Relaxed crystal structures

ErNi4B (P6/mmm), relaxed in r2SCAN:
{"group": "P6/mmm", "cell": {"a": 4.905, "c": 6.872}, "sites": [["Er", "1a", 0, 0, 0], ["Er", "1b", 0, 0, 0.5], ["Ni", "2c", "1/3", "2/3", 0], ["Ni", "6i", 0.5, 0, 0.2911], ["B", "2d", "1/3", "2/3", 0.5]]}

ThNi2 (Cmmm), no spin, relaxed in r2SCAN:
{"group": "Cmmm", "cell": {"a": 3.946, "b": 7.287, "c": 3.778}, "sites": [["Th", "2a", 0, 0, 0], ["Ni", "4j", 0, 0.3373, 0.5]]}

ThNi2Pt3 (P6/mmm), relaxed in r2SCAN:
{"group": "P6/mmm", "cell": {"a": 5.314, "c": 4.059}, "sites": [["Th", "1a", 0, 0, 0], ["Ni", "2c", "1/3", "2/3", 0], ["Pt", "3g", 0.5, 0, 0.5]]}

PaNi2Al3 (P6/mmm), relaxed in r2SCAN:
{"group": "P6/mmm", "cell": {"a": 5.166, "c": 4.022}, "sites": [["Pa", "1a", 0, 0, 0], ["Ni", "2c", "1/3", "2/3", 0], ["Al", "3g", 0.5, 0, 0.5]]}

ThNi2Rh3 (P6/mmm), relaxed in r2SCAN:
{"group": "P6/mmm", "cell": {"a": 5.205, "c": 4.025}, "sites": [["Th", "1a", 0, 0, 0], ["Ni", "2c", "1/3", "2/3", 0], ["Rh", "3g", 0.5, 0, 0.5]]}

PaNi2Ir3 (P6/mmm), relaxed in r2SCAN:
{"group": "P6/mmm", "cell": {"a": 5.188, "c": 3.996}, "sites": [["Pa", "1a", 0, 0, 0], ["Ni", "2c", "1/3", "2/3", 0], ["Ir", "3g", 0.5, 0, 0.5]]}

Th8PaNi18Ir27 (P6/mmm), relaxed in r2SCAN:
{"group": "P6/mmm", "cell": {"a": 15.721, "c": 4.025}, "sites": [["Pa", "1a", 0, 0, 0], ["Th", "6j", 0.3332, 0, 0], ["Th", "2c", "1/3", "2/3", 0], ["Ni", "6l", 0.1097, 0.2194, 0], ["Ni", "6l", 0.2218, 0.4436, 0], ["Ni", "6l", 0.4444, 0.8888, 0], ["Ir", "6k", 0.1638, 0, 0.5], ["Ir", "3g", 0.5, 0, 0.5], ["Ir", "6m", 0.1662, 0.3324, 0.5], ["Ir", "12q", 0.4999, 0.1667, 0.5]]}

Th8PaNi18Ir27 (Amm2), relaxed in r2SCAN:
{"group": "Amm2", "cell": {"a": 4.043, "b": 15.76, "c": 27.068}, "sites": [["Pa", "2a", 0, 0, 0.0012], ["Th", "2a", 0, 0, 0.3327], ["Th", "2a", 0, 0, 0.6667], ["Th", "4d", 0, 0.1704, 0.1673], ["Th", "4d", 0, 0.1667, 0.4995], ["Th", "4d", 0, 0.1669, 0.8338], ["Ir", "2a", 0, 0, 0.1157], ["Ni", "2a", 0, 0, 0.2195], ["Ni", "2a", 0, 0, 0.4439], ["Ni", "2a", 0, 0, 0.5549], ["Ni", "2a", 0, 0, 0.7789], ["Ni", "2a", 0, 0, 0.8908], ["Ni", "4d", 0, 0.1683, 0.0543], ["Ni", "4d", 0, 0.1657, 0.2775], ["Ni", "4d", 0, 0.1671, 0.3885], ["Ni", "4d", 0, 0.1657, 0.6107], ["Ni", "4d", 0, 0.1652, 0.723], ["Ni", "4d", 0, 0.1644, 0.9455], ["Ni", "2b", 0.5, 0, 0.1682], ["Ir", "2b", 0.5, 0, 0.4994], ["Ir", "2b", 0.5, 0, 0.8345], ["Ir", "4e", 0.5, 0.1617, 0.0009], ["Ir", "4e", 0.5, 0.1652, 0.3326], ["Ir", "4e", 0.5, 0.165, 0.6667], ["Ir", "4e", 0.5, 0.0836, 0.0839], ["Ir", "4e", 0.5, 0.0824, 0.2484], ["Ir", "4e", 0.5, 0.0834, 0.4162], ["Ir", "4e", 0.5, 0.0832, 0.5828], ["Ir", "4e", 0.5, 0.0829, 0.7507], ["Ir", "4e", 0.5, 0.0818, 0.9186], ["Ir", "4e", 0.5, 0.2503, 0.0834], ["Ir", "4e", 0.5, 0.2503, 0.2499], ["Ir", "4e", 0.5, 0.2507, 0.417]]}
